Relaxed point defects in MgSiO3 (Pbcn)

Each is one defect in a periodic cell, named by the atoms that it adds and removes. Nearby atoms may have rearranged, and its site needn't be the most stable one. Unless it was free, the lattice is the bulk crystal's, which may come from another functional.

One interstitial Si atom (Mg16O48Si17, charge +1, atomic moments summing to 0.6 μB), loosely relaxed in r2SCAN:
81
Lattice="0 -8.7259 -5.3179 0 8.7259 -5.3179 9.2639 0 -5.3179" pbc="T T T"
Mg 9.182 -2.243 -14.423
Si 6.508 -0.664 -13.598
O 8.123 -0.683 -13.613
O 8.104 2.219 -13.317
O 5.983 -0.09 -12.15
Si 7.2 -3.288 -11.877
O 3.23 -0.27 -11.63
O 5.651 -3.401 -11.302
O 8.065 -2.194 -11.091
Si 7.309 5.191 -11.133
Si 7.564 -5.309 -11.015
O 5.745 2.227 -10.984
O 8.167 0.807 -10.907
Si 6.55 0.859 -10.941
O 8.052 6.538 -10.728
O 7.879 3.885 -10.281
O 3.416 -2.265 -10.221
Si 2.667 -0.86 -10.155
O 1.06 -0.853 -10.098
O 3.529 3.55 -10.146
O 7.821 -4.502 -9.62
O 5.996 0.302 -9.465
Mg 4.666 -3.505 -9.315
Mg 9.083 -2.402 -9.273
Mg 4.652 2.07 -9.275
Mg 4.621 5.22 -9.301
Mg 4.572 -6.677 -9.172
Mg 9.261 0.772 -9.203
Mg 0.032 0.87 -9.155
O 3.237 0.123 -8.968
Si 7.438 3.643 -8.721
O 5.82 3.573 -8.445
O 5.678 -5.221 -8.333
O 5.641 -2.089 -8.302
O 8.099 -0.846 -8.318
Si 6.486 -0.744 -8.294
O 5.674 6.692 -8.312
Si 7.295 -5.151 -8.23
O 8.26 2.369 -8.183
O 7.846 5.168 -8.104
Si 1.906 -3.599 -7.579
Si 1.835 5.084 -7.587
O 3.457 5.152 -7.581
O 3.418 -6.611 -7.538
O 3.522 -3.618 -7.543
O 1.174 -2.182 -7.511
Si 2.75 0.767 -7.519
O 3.626 2.109 -7.522
O 1.134 0.85 -7.436
O 7.814 -3.936 -7.298
O 5.998 -0.069 -6.837
Mg 4.583 3.627 -6.712
Mg 4.407 6.731 -6.681
Mg 0.274 -6.583 -6.637
Mg 4.565 -5.205 -6.598
Mg 4.507 -2.114 -6.629
Mg 0.021 -0.801 -6.564
Mg 9.239 -0.962 -6.531
O 1.368 -4.642 -6.395
Mg 0.041 2.271 -6.413
O 1.382 4.029 -6.383
O 3.24 -0.24 -6.307
O 5.691 -3.511 -5.724
O 6.17 2.378 -5.659
O 8.249 0.701 -5.629
Si 6.656 0.771 -5.63
O 1.231 -6.629 -4.869
Si 1.918 -5.186 -4.903
O 3.403 -2.276 -4.93
Si 2.654 -0.875 -4.877
Si 1.961 3.523 -4.889
O 3.598 3.501 -4.894
O 1.039 -0.878 -4.805
O 1.243 2.101 -4.787
O 5.979 0.371 -4.177
O 1.295 -4.215 -3.733
O 3.263 0.069 -3.659
O 1.387 4.549 -3.733
O 1.041 -2.27 -2.219
O 1.097 0.638 -2.191
Si 2.708 0.684 -2.227

One interstitial Si atom (Mg16O48Si17, charge +3, atomic moments summing to 0.6 μB), loosely relaxed in r2SCAN:
81
Lattice="0 -8.7259 -5.3179 0 8.7259 -5.3179 9.2639 0 -5.3179" pbc="T T T"
Mg 9.23 0.878 -14.609
O 8.236 -0.835 -13.702
Si 6.648 -0.991 -13.639
O 7.875 2.199 -13.614
O 6.062 -0.219 -12.253
O 7.806 -4.584 -12.196
O 7.929 4.291 -12.204
Mg 9.253 -6.401 -11.982
Mg 9.259 -0.827 -11.952
Mg 9.212 2.31 -11.959
O 3.319 0.12 -11.599
O 5.722 2.103 -11.323
O 5.668 -3.59 -11.056
O 7.996 -2.11 -11.059
Si 7.293 -3.535 -11.04
Si 6.565 0.764 -10.986
O 8.165 0.843 -11.034
Si 7.348 5.244 -10.974
O 8.09 6.653 -10.93
O 3.495 -2.074 -10.33
Si 2.723 -0.672 -10.252
O 3.512 3.43 -10.259
O 1.106 -0.721 -10.243
O 7.887 -4.074 -9.56
O 7.861 4.559 -9.56
O 5.971 0.32 -9.522
Mg 4.645 -3.429 -9.313
Mg 9.129 -2.252 -9.298
Mg 0.097 -2.223 -9.317
Mg 9.26 0.846 -9.302
Mg 4.547 1.977 -9.291
Mg 4.599 5.167 -9.344
O 3.236 0.259 -8.984
O 5.708 3.451 -8.451
O 8.117 -0.737 -8.363
O 8.15 2.191 -8.365
Si 7.335 3.556 -8.372
O 3.752 -6.882 -8.307
O 5.733 -5.045 -8.33
Si 7.35 -4.98 -8.321
O 5.734 -2.088 -8.345
Si 6.508 -0.699 -8.311
O 5.835 6.382 -8.299
Mg 5.82 -7.074 -8.055
Si 1.87 5.204 -7.682
O 3.533 -3.591 -7.638
Si 1.917 -3.535 -7.618
O 1.18 -2.135 -7.554
O 3.493 5.194 -7.6
Si 2.671 0.77 -7.504
O 1.056 0.869 -7.517
O 3.516 2.132 -7.369
O 5.92 -0.082 -6.873
Mg 4.626 3.672 -6.771
Mg 4.562 -2.056 -6.696
Mg 4.596 6.636 -6.685
Mg 4.654 -4.987 -6.599
Mg 9.243 -0.807 -6.644
O 1.413 -4.642 -6.509
O 1.32 4.186 -6.49
O 3.177 -0.319 -6.35
O 5.728 -3.482 -5.737
O 8.04 0.965 -5.693
Si 6.46 0.746 -5.586
O 5.43 2.062 -5.334
O 3.332 -2.468 -5.128
Si 1.886 -5.164 -4.986
O 3.441 3.605 -4.952
Si 1.763 3.706 -5.005
O 1.036 -6.505 -4.922
Si 2.601 -1.065 -4.95
O 1.006 -0.85 -4.893
O 1.167 2.235 -4.92
Si 3.838 1.986 -4.724
O 6.048 0.058 -4.142
O 1.376 -4.122 -3.821
O 1.345 4.722 -3.82
O 3.184 -0.504 -3.518
Si 2.739 0.589 -2.404
O 1.068 -2.153 -2.307
O 1.166 0.879 -2.296

One Mg vacancy (Mg15O48Si16, atomic moments summing to 1.7 μB), loosely relaxed in r2SCAN:
79
Lattice="0 -8.7259 -5.3179 0 8.7259 -5.3179 9.2639 0 -5.3179" pbc="T T T"
O 8.177 -0.843 -13.677
O 8.109 2.156 -13.667
Si 6.557 -0.797 -13.642
O 7.883 -4.478 -12.247
O 6.01 -0.193 -12.195
O 7.881 4.143 -12.211
Mg 4.634 -2.095 -11.967
Mg 9.24 2.277 -11.965
O 3.255 -0.196 -11.741
O 5.683 -3.594 -11.053
O 7.92 -2.116 -11.088
O 8.155 0.818 -11.054
Si 7.288 -3.637 -10.977
Si 6.542 0.806 -10.993
O 5.772 2.199 -11.007
Si 7.355 5.168 -11.033
O 8.162 6.542 -11.04
O 3.483 -2.193 -10.287
O 1.089 -0.844 -10.259
Si 2.71 -0.798 -10.292
O 3.543 3.549 -10.22
O 7.862 -4.252 -9.608
O 7.878 4.58 -9.564
O 5.978 0.222 -9.537
Mg 4.613 -3.531 -9.294
Mg 0.001 0.822 -9.307
Mg 4.632 2.073 -9.312
Mg 4.654 5.196 -9.321
O 3.221 0.195 -9.086
O 5.722 -5.177 -8.393
Si 7.341 -5.17 -8.355
O 5.765 -2.177 -8.369
Si 6.546 -0.786 -8.35
O 8.145 -0.713 -8.402
O 5.738 3.54 -8.406
Si 7.352 3.581 -8.366
O 8.153 2.207 -8.333
O 5.783 6.535 -8.329
O 3.495 -6.528 -7.607
Si 1.911 -3.557 -7.582
O 1.104 -2.183 -7.575
O 1.097 0.826 -7.559
Si 2.711 0.787 -7.616
O 3.498 2.174 -7.611
Si 1.979 5.087 -7.637
O 3.583 5.132 -7.562
O 3.527 -3.526 -7.542
O 6.004 -0.223 -6.866
Mg 9.226 -0.828 -6.723
Mg 0.027 -6.451 -6.65
Mg 4.633 -5.191 -6.648
Mg 4.633 -2.049 -6.649
Mg 0.039 -0.825 -6.575
Mg 4.633 3.503 -6.648
O 1.385 -4.583 -6.405
O 3.261 -0.225 -6.434
O 1.386 4.241 -6.37
O 5.739 -3.526 -5.755
Si 6.556 0.788 -5.683
O 8.17 0.824 -5.739
O 5.77 2.175 -5.686
O 1.108 2.209 -4.957
O 1.156 -6.569 -4.947
Si 1.925 -5.169 -4.943
O 3.5 -2.178 -4.929
Si 2.718 -0.788 -4.948
O 1.12 -0.713 -4.898
O 3.527 3.539 -4.89
Si 1.913 3.58 -4.93
O 6.044 0.196 -4.212
Mg 0.001 0.79 -3.99
Mg 4.635 2.072 -3.984
Mg 0.001 6.425 -3.99
O 3.287 0.221 -3.762
O 1.403 -4.25 -3.69
O 1.389 4.583 -3.735
Si 2.724 0.804 -2.305
O 1.347 -2.117 -2.215
O 1.11 0.816 -2.243

One Mg vacancy (Mg15O48Si16, charge +2), loosely relaxed in r2SCAN:
79
Lattice="0 -8.7259 -5.3179 0 8.7259 -5.3179 9.2639 0 -5.3179" pbc="T T T"
O 8.116 -0.792 -13.749
Si 6.496 -0.667 -13.731
O 8.083 2.101 -13.603
O 7.859 -4.397 -12.271
O 5.992 -0.097 -12.257
O 7.909 4.186 -12.229
Mg 4.626 -2.07 -11.981
Mg 9.224 2.269 -11.968
O 3.228 -0.295 -11.735
O 8.189 0.68 -11.054
Si 7.329 5.208 -11.071
O 8.07 6.614 -11.081
Si 6.909 -4.544 -10.975
O 5.604 -3.629 -11.049
Si 6.565 0.832 -11.029
O 5.924 2.289 -11.017
O 3.461 -2.271 -10.295
O 1.059 -0.926 -10.274
Si 2.677 -0.886 -10.267
O 3.593 3.528 -10.19
O 7.806 -4.402 -9.656
O 5.932 0.269 -9.599
O 7.882 4.653 -9.593
Mg 0.036 0.834 -9.336
Mg 9.166 0.864 -9.26
Mg 4.738 2.084 -9.311
Mg 4.683 5.193 -9.323
Mg 9.182 6.408 -9.325
Mg 4.576 -6.64 -9.162
Mg 4.616 -3.451 -9.235
O 3.199 0.052 -9.029
O 1.384 4.127 -8.887
O 5.705 -5.169 -8.371
O 8.078 -0.597 -8.354
O 5.745 3.596 -8.386
Si 7.37 3.652 -8.401
O 5.67 6.697 -8.439
Si 7.335 -5.212 -8.3
O 5.683 -2.014 -8.251
Si 6.491 -0.632 -8.314
O 8.177 2.284 -8.336
Si 1.924 5.022 -7.677
O 1.096 0.812 -7.561
Si 2.715 0.752 -7.629
O 3.55 2.109 -7.628
O 3.516 5.193 -7.613
O 3.486 -6.562 -7.496
Si 1.851 -3.61 -7.526
O 3.47 -3.539 -7.52
O 0.987 -2.254 -7.504
O 5.951 0.186 -6.934
Mg 0.025 -0.727 -6.769
Mg 0.164 -6.436 -6.71
Mg 9.174 -0.795 -6.72
Mg 4.442 3.579 -6.716
Mg 4.643 -5.179 -6.607
Mg 4.565 -2.122 -6.638
O 3.174 -0.221 -6.364
O 1.374 -4.639 -6.325
O 1.379 4.385 -6.285
O 5.715 -3.539 -5.774
O 8.253 0.896 -5.75
Si 6.663 0.995 -5.724
O 6.181 2.603 -5.715
O 1.312 -6.751 -5.033
O 1.081 2.185 -5.006
Si 1.981 -5.31 -4.917
O 3.491 -2.229 -4.917
Si 2.838 -0.807 -4.882
O 3.507 3.427 -4.904
Si 1.887 3.569 -4.91
O 1.123 -0.889 -4.717
O 6.012 0.457 -4.28
O 0.746 -2.185 -4.067
O 3.296 0.228 -3.722
O 1.359 4.485 -3.658
O 1.153 -2.178 -2.649
O 1.11 0.764 -2.29
Si 2.717 0.773 -2.232

One Mg vacancy (Mg15O48Si16, charge -1, atomic moments summing to 0.8 μB), relaxed in r2SCAN:
79
Lattice="0 -8.7259 -5.3179 0 8.7259 -5.3179 9.2639 0 -5.3179" pbc="T T T"
O 8.177 -0.826 -13.701
O 8.116 2.162 -13.66
Si 6.561 -0.797 -13.643
O 7.879 -4.516 -12.229
O 6.002 -0.17 -12.212
O 7.872 4.151 -12.214
Mg 4.633 -2.115 -11.967
Mg 9.252 2.28 -11.966
Mg 9.258 -0.871 -11.883
O 3.263 -0.169 -11.721
O 5.685 -3.604 -11.053
O 7.882 -2.088 -11.132
O 8.153 0.83 -11.055
Si 7.308 -3.575 -10.99
Si 6.543 0.803 -10.996
O 5.767 2.196 -11
Si 7.35 5.163 -11.027
O 8.15 6.541 -11.029
O 3.491 -2.186 -10.28
Si 2.705 -0.797 -10.29
O 1.089 -0.827 -10.232
O 3.544 3.54 -10.225
O 7.848 -4.256 -9.62
O 7.876 4.579 -9.557
O 5.989 0.211 -9.538
Mg 4.627 -3.534 -9.303
Mg 0 0.827 -9.308
Mg 4.632 2.067 -9.31
Mg 4.639 5.192 -9.313
O 3.231 0.191 -9.081
O 5.722 -5.186 -8.39
Si 7.345 -5.164 -8.369
O 5.773 -2.181 -8.362
O 8.152 -0.694 -8.36
O 5.738 3.534 -8.407
Si 7.354 3.579 -8.353
Si 6.564 -0.793 -8.346
O 8.155 2.204 -8.347
O 5.775 6.54 -8.336
O 3.499 -6.529 -7.615
Si 1.915 -3.562 -7.589
O 1.115 -2.185 -7.587
O 1.098 0.823 -7.559
Si 2.711 0.779 -7.614
O 3.509 2.16 -7.607
O 3.581 5.122 -7.563
Si 1.957 5.152 -7.625
O 3.533 -3.526 -7.55
O 5.999 -0.231 -6.864
Mg 0.014 -6.446 -6.649
Mg 4.633 -5.195 -6.649
Mg 4.632 -2.043 -6.649
Mg 4.633 3.509 -6.649
O 1.394 -4.576 -6.402
O 3.268 -0.231 -6.434
O 1.388 4.207 -6.389
O 5.732 -3.526 -5.749
Si 6.555 0.779 -5.684
O 8.168 0.822 -5.74
O 5.757 2.16 -5.69
O 1.148 -6.564 -4.955
Si 2.701 -0.792 -4.952
Si 1.92 -5.164 -4.929
O 3.493 -2.181 -4.935
O 1.114 -0.693 -4.937
O 1.108 2.205 -4.947
O 3.527 3.533 -4.89
Si 1.911 3.579 -4.945
O 6.035 0.191 -4.217
Mg 0.001 0.774 -3.99
Mg 4.634 2.066 -3.987
Mg 0 6.44 -3.989
O 3.276 0.211 -3.759
O 1.419 -4.255 -3.678
O 1.39 4.58 -3.741
Si 2.722 0.803 -2.302
O 1.387 -2.087 -2.165
O 1.112 0.83 -2.243
Mg 0.009 -0.873 -1.415

One Mg vacancy (Mg15O48Si16, charge +1, atomic moments summing to 2.5 μB), loosely relaxed in r2SCAN:
79
Lattice="0 -8.7259 -5.3179 0 8.7259 -5.3179 9.2639 0 -5.3179" pbc="T T T"
O 8.172 -0.85 -13.681
O 8.099 2.152 -13.673
Si 6.554 -0.8 -13.647
O 7.881 -4.481 -12.258
O 6.016 -0.223 -12.179
O 7.883 4.144 -12.215
Mg 4.634 -2.092 -11.966
Mg 9.233 2.285 -11.976
O 3.248 -0.231 -11.757
O 5.686 -3.593 -11.065
O 7.914 -2.11 -11.056
O 8.155 0.819 -11.055
Si 7.287 -3.656 -10.986
Si 6.543 0.797 -10.998
O 5.749 2.181 -11.028
Si 7.356 5.17 -11.039
O 8.159 6.543 -11.041
O 3.493 -2.196 -10.274
O 1.094 -0.852 -10.253
Si 2.712 -0.804 -10.285
O 3.541 3.569 -10.216
O 7.872 -4.246 -9.614
O 7.88 4.572 -9.573
O 5.988 0.236 -9.528
Mg 4.61 -3.547 -9.299
Mg 0.001 0.823 -9.307
Mg 4.611 2.074 -9.316
Mg 4.657 5.18 -9.316
O 3.228 0.202 -9.093
O 5.724 -5.159 -8.397
Si 7.344 -5.169 -8.358
O 5.773 -2.169 -8.389
O 8.151 -0.695 -8.377
O 5.74 3.528 -8.415
Si 7.352 3.581 -8.373
Si 6.544 -0.77 -8.344
O 8.166 2.204 -8.346
O 5.771 6.533 -8.34
O 3.518 -6.547 -7.584
Si 1.908 -3.557 -7.578
O 1.105 -2.182 -7.572
O 1.096 0.826 -7.557
Si 2.708 0.796 -7.624
O 3.489 2.182 -7.612
Si 1.978 5.067 -7.629
O 3.528 -3.52 -7.537
O 3.579 5.135 -7.549
O 6.008 -0.227 -6.859
Mg 9.227 -0.818 -6.688
Mg 0.035 -6.445 -6.638
Mg 4.633 -5.161 -6.648
Mg 4.632 -2.045 -6.65
Mg 0.038 -0.814 -6.611
Mg 4.635 3.492 -6.647
O 1.383 -4.584 -6.402
O 3.258 -0.228 -6.44
O 1.386 4.233 -6.361
O 5.736 -3.518 -5.762
Si 6.559 0.796 -5.675
O 8.172 0.823 -5.741
O 5.781 2.184 -5.684
Si 2.721 -0.769 -4.955
O 1.167 -6.574 -4.94
Si 1.922 -5.17 -4.941
O 3.49 -2.169 -4.909
O 1.113 -0.692 -4.924
O 1.098 2.201 -4.944
O 3.526 3.524 -4.881
Si 1.914 3.578 -4.923
O 6.038 0.202 -4.206
Mg -0.001 0.795 -3.989
Mg 4.658 2.072 -3.979
Mg -0.001 6.412 -3.989
O 3.278 0.236 -3.771
O 1.391 -4.246 -3.685
O 1.386 4.574 -3.728
O 1.351 -2.113 -2.251
Si 2.723 0.794 -2.3
O 1.112 0.817 -2.243

One Mg vacancy (Mg15O48Si16, charge +4), loosely relaxed in r2SCAN:
79
Lattice="0 -8.7259 -5.3179 0 8.7259 -5.3179 9.2639 0 -5.3179" pbc="T T T"
O 8.642 1.279 -14.677
Mg 9.261 -2.138 -14.616
Si 6.492 -0.762 -13.7
O 8.106 -0.817 -13.678
O 5.956 -0.095 -12.302
O 7.801 4.296 -12.26
O 7.912 -4.612 -12.228
Mg 4.614 -2.039 -11.952
Mg 9.195 -0.787 -11.983
O 3.304 -0.149 -11.637
O 5.73 -3.561 -11.064
Si 7.35 -3.564 -11.079
O 8.11 0.9 -11.114
O 8.103 -2.164 -11.044
Si 6.496 0.735 -10.994
O 8.12 6.624 -10.952
Si 7.34 5.244 -10.931
O 5.666 2.091 -10.838
O 3.525 -2.163 -10.213
O 1.146 -0.821 -10.243
Si 2.757 -0.769 -10.214
O 3.603 3.665 -10.198
O 6.043 -0.18 -9.669
O 7.895 -4.149 -9.573
O 7.862 4.517 -9.563
Mg 4.458 -3.619 -9.397
Mg 9.255 -2.295 -9.302
Mg 9.258 0.802 -9.296
O 0.558 1.319 -9.27
Mg 4.501 2.122 -9.231
Mg 4.794 5.115 -9.191
O 3.221 0.201 -8.97
O 5.654 -5.056 -8.396
Si 6.69 -0.921 -8.395
O 8.273 -0.809 -8.373
O 8.068 2.125 -8.406
O 5.705 3.542 -8.363
Si 7.312 3.529 -8.37
O 5.719 6.573 -8.359
Si 6.922 -4.109 -8.288
O 6.221 -2.545 -8.3
O 3.596 -6.648 -7.739
Si 1.912 -3.483 -7.663
O 3.536 -3.449 -7.581
O 1.129 -2.105 -7.635
Si 2.766 0.728 -7.466
O 3.515 2.122 -7.476
Si 1.895 5.15 -7.519
O 3.514 5.161 -7.527
O 1.133 0.854 -7.324
O 5.974 -0.374 -6.988
Mg 9.258 2.41 -6.838
Mg 4.63 -5.346 -6.636
Mg 4.63 -2.068 -6.645
Mg 4.625 3.533 -6.636
Mg 0.027 2.389 -6.444
O 1.341 4.103 -6.365
O 1.452 -4.443 -6.336
O 3.279 -0.392 -6.307
O 8.122 0.858 -5.952
Si 6.48 0.731 -5.821
O 5.744 2.129 -5.793
O 5.715 -3.44 -5.69
Si 2.332 -4.119 -4.987
O 3.023 -2.552 -4.974
Si 2.56 -0.925 -4.895
O 0.978 -0.811 -4.906
O 1.186 2.122 -4.853
Si 1.939 3.525 -4.901
O 3.546 3.536 -4.905
O 6.03 0.185 -4.327
Mg 4.751 2.117 -4.037
O 1.359 -4.173 -3.704
O 1.388 4.522 -3.715
O 3.213 -0.169 -3.63
Si 2.765 0.721 -2.288
O 1.137 -2.179 -2.243
O 1.151 0.893 -2.155
Mg 0.062 -0.799 -1.301

One Mg vacancy (Mg15O48Si16, charge +3, atomic moments summing to 0.9 μB), loosely relaxed in r2SCAN:
79
Lattice="0 -8.7259 -5.3179 0 8.7259 -5.3179 9.2639 0 -5.3179" pbc="T T T"
O 8.122 -0.8 -13.766
Si 6.505 -0.682 -13.742
O 8.065 2.081 -13.605
O 7.876 -4.464 -12.276
O 5.997 -0.13 -12.254
O 7.914 4.162 -12.229
Mg 4.662 -2.065 -11.988
Mg 9.221 2.273 -11.979
O 3.23 -0.293 -11.734
O 5.619 -3.638 -11.06
O 8.19 0.678 -11.052
Si 7.339 5.192 -11.076
O 8.092 6.595 -11.1
Si 6.917 -4.562 -10.978
Si 6.569 0.824 -11.048
O 5.902 2.271 -11.035
O 3.515 -2.227 -10.255
O 1.079 -0.931 -10.259
Si 2.691 -0.852 -10.254
O 3.589 3.538 -10.188
O 7.81 -4.414 -9.656
O 5.933 0.281 -9.601
O 7.88 4.634 -9.595
Mg 4.605 -3.519 -9.25
Mg 0.033 0.837 -9.332
Mg 9.221 0.883 -9.297
Mg 4.695 2.081 -9.316
Mg 4.679 5.189 -9.325
Mg 9.199 6.389 -9.319
Mg 4.574 -6.647 -9.167
O 3.219 0.089 -9.024
O 1.383 4.154 -8.886
O 5.682 6.681 -8.454
O 5.701 -5.168 -8.372
O 8.165 2.243 -8.372
O 5.739 3.573 -8.396
Si 7.358 3.627 -8.413
Si 7.332 -5.226 -8.304
O 5.679 -2.012 -8.289
Si 6.453 -0.602 -8.317
O 8.063 -0.586 -8.342
Si 1.929 5.04 -7.674
O 1.09 0.814 -7.561
Si 2.707 0.762 -7.613
O 3.537 2.12 -7.606
O 3.521 5.21 -7.599
O 3.487 -6.565 -7.492
Si 1.853 -3.604 -7.519
O 3.476 -3.541 -7.526
O 0.997 -2.245 -7.501
O 5.954 0.171 -6.927
Mg 0.02 -0.73 -6.783
Mg 0.158 -6.417 -6.704
Mg 9.206 -0.782 -6.678
Mg 4.441 3.585 -6.715
Mg 4.631 -5.169 -6.611
Mg 4.546 -2.128 -6.63
O 3.17 -0.23 -6.362
O 1.376 -4.636 -6.325
O 1.388 4.427 -6.274
O 5.723 -3.531 -5.792
O 8.252 0.89 -5.759
Si 6.662 0.992 -5.708
O 6.171 2.591 -5.709
O 1.306 -6.74 -5.024
O 1.089 2.206 -5.021
Si 1.975 -5.296 -4.912
O 3.473 -2.239 -4.91
Si 2.83 -0.812 -4.878
O 3.511 3.455 -4.891
Si 1.888 3.594 -4.912
O 1.108 -0.886 -4.707
O 6.006 0.445 -4.278
O 0.685 -2.145 -4.023
O 3.285 0.23 -3.723
O 1.354 4.498 -3.654
O 1.16 -2.148 -2.638
O 1.102 0.769 -2.286
Si 2.712 0.772 -2.233

One Mg vacancy (Mg31O96Si32, charge -2), relaxed in r2SCAN:
159
Lattice="9.2639 -8.7259 0 -9.2639 -8.7259 0 0 -8.7259 -10.6358" pbc="T T T"
O 1.143 -24.013 -10.276
O -5.769 -19.642 -10.268
O 3.495 -19.628 -10.261
Si -6.56 -18.26 -10.288
Si 2.689 -18.243 -10.273
O 1.115 -18.131 -10.275
Si 1.909 -13.889 -10.276
Si 1.916 -22.61 -10.236
O 1.105 -15.255 -10.249
O -5.722 -13.924 -10.227
O 3.522 -13.923 -10.217
O 1.088 -9.558 -10.224
O -1.435 -21.702 -9.62
O 6.044 -17.254 -9.52
O -3.286 -17.239 -9.53
O -1.394 -12.856 -9.521
Mg 0 -16.717 -9.307
Mg -4.623 -15.384 -9.305
Mg 4.622 -15.383 -9.307
Mg -4.65 -12.265 -9.308
Mg 4.65 -12.265 -9.305
Mg 0 -11.02 -9.306
Mg 0 -7.881 -9.307
O -6.043 -17.253 -9.092
O 3.286 -17.238 -9.083
O 1.394 -12.856 -9.091
O 1.436 -21.7 -8.992
O -3.495 -19.628 -8.352
O -1.104 -15.255 -8.363
O -3.522 -13.924 -8.394
O 5.722 -13.924 -8.385
Si 7.348 -13.885 -8.377
O -1.087 -9.558 -8.388
Si -2.688 -18.244 -8.34
O -1.114 -18.133 -8.339
O 8.121 -15.288 -8.337
Si -1.909 -13.889 -8.336
O -3.494 -10.917 -8.344
Si -2.703 -9.535 -8.324
Si 1.956 -20.992 -7.613
Si -6.557 -16.668 -7.623
Si 2.726 -16.654 -7.626
O 1.119 -16.62 -7.556
O -5.748 -15.301 -7.603
O 3.498 -15.255 -7.614
O -5.67 -12.358 -7.555
Si 1.931 -12.285 -7.621
O 3.545 -12.262 -7.559
O 1.14 -10.901 -7.605
O 1.091 -7.909 -7.559
O 1.457 -19.526 -7.407
O -3.284 -17.685 -6.854
O -1.389 -13.296 -6.866
O 7.866 -13.318 -6.884
O -3.224 -8.943 -6.862
Mg 0.045 -18.377 -6.764
Mg 0.002 -15.204 -6.665
Mg -4.632 -13.937 -6.652
Mg 4.642 -13.932 -6.65
Mg -4.671 -10.835 -6.664
Mg 4.655 -10.791 -6.654
Mg 0.007 -6.411 -6.656
Mg 0.003 -9.558 -6.638
O 3.288 -17.597 -6.393
O -7.871 -13.299 -6.418
O 1.4 -13.291 -6.428
O 3.222 -8.962 -6.436
O -1.117 -19.647 -5.703
Si -2.718 -16.671 -5.682
O -1.108 -16.63 -5.732
O -3.504 -15.282 -5.683
O 5.772 -15.274 -5.683
O -3.534 -12.268 -5.729
Si -1.92 -12.292 -5.672
O 5.733 -12.274 -5.737
Si 7.352 -12.301 -5.697
O -1.13 -10.908 -5.683
Si -2.7 -7.932 -5.669
O -1.084 -7.902 -5.731
Si 2.703 -18.241 -4.981
Si -7.343 -13.884 -4.968
Si 1.922 -13.882 -4.96
O 3.502 -10.915 -4.95
Si 2.709 -9.532 -4.96
O 1.089 -18.242 -4.891
O 1.128 -15.261 -4.95
O -5.727 -13.909 -4.894
O 3.54 -13.915 -4.898
O -5.764 -10.897 -4.948
O 1.095 -9.558 -4.894
O 1.14 -6.55 -4.947
O -3.244 -17.244 -4.2
O -1.389 -12.878 -4.208
O 7.867 -12.882 -4.217
O -3.235 -8.515 -4.208
Mg 0.018 -19.727 -4.02
Mg -0.007 -16.618 -4.008
Mg -4.632 -15.372 -3.989
Mg 4.632 -15.401 -3.988
Mg 4.632 -12.26 -3.988
Mg -4.632 -12.243 -3.989
Mg -0.018 -11 -3.957
Mg 0.008 -7.892 -3.969
O 3.236 -17.241 -3.769
O -7.875 -12.878 -3.768
O 1.397 -12.882 -3.76
O 3.245 -8.518 -3.777
O -1.095 -18.284 -3.082
O -3.537 -13.909 -3.082
O 5.725 -13.915 -3.078
O -1.089 -9.515 -3.085
O -1.14 -15.276 -3.031
Si -1.921 -13.884 -3.009
O -3.5 -10.897 -3.029
O 5.762 -10.915 -3.026
Si -2.702 -9.516 -2.996
Si 6.555 -9.533 -3.017
O -1.128 -6.535 -3.027
Si -1.922 -5.156 -3.015
Si 2.7 -16.658 -2.308
O 3.492 -15.274 -2.293
Si -7.344 -12.292 -2.305
Si 1.913 -12.301 -2.28
O -8.134 -10.908 -2.294
O 1.118 -10.921 -2.275
Si 2.718 -7.945 -2.295
O 3.505 -6.556 -2.294
O 1.084 -16.628 -2.246
O -5.73 -12.267 -2.248
O 3.532 -12.274 -2.24
O 1.108 -7.904 -2.246
O -1.392 -13.3 -1.559
O -3.288 -8.872 -1.583
O 6.042 -8.962 -1.54
O -1.399 -4.566 -1.548
Mg -0.003 -18.284 -1.337
Mg -0.007 -15.137 -1.321
Mg -4.632 -13.936 -1.325
Mg 4.623 -13.933 -1.325
Mg -4.592 -10.835 -1.312
Mg 4.609 -10.792 -1.323
Mg -0.001 -6.478 -1.312
Mg -0.045 -9.652 -1.214
O 1.399 -13.317 -1.092
O 3.285 -8.958 -1.124
O -6.039 -8.942 -1.114
O 1.39 -4.57 -1.11
O -1.455 -10.802 -0.571
O -1.091 -16.635 -0.418
O -3.593 -12.358 -0.422
Si -1.956 -12.267 -0.364
O 5.72 -12.262 -0.418
Si -2.726 -7.929 -0.351
O -1.119 -7.894 -0.422
Si 6.557 -7.942 -0.354
O 5.747 -6.575 -0.374
O -3.498 -6.53 -0.362
Si -1.931 -3.56 -0.355
O -1.14 -2.175 -0.371
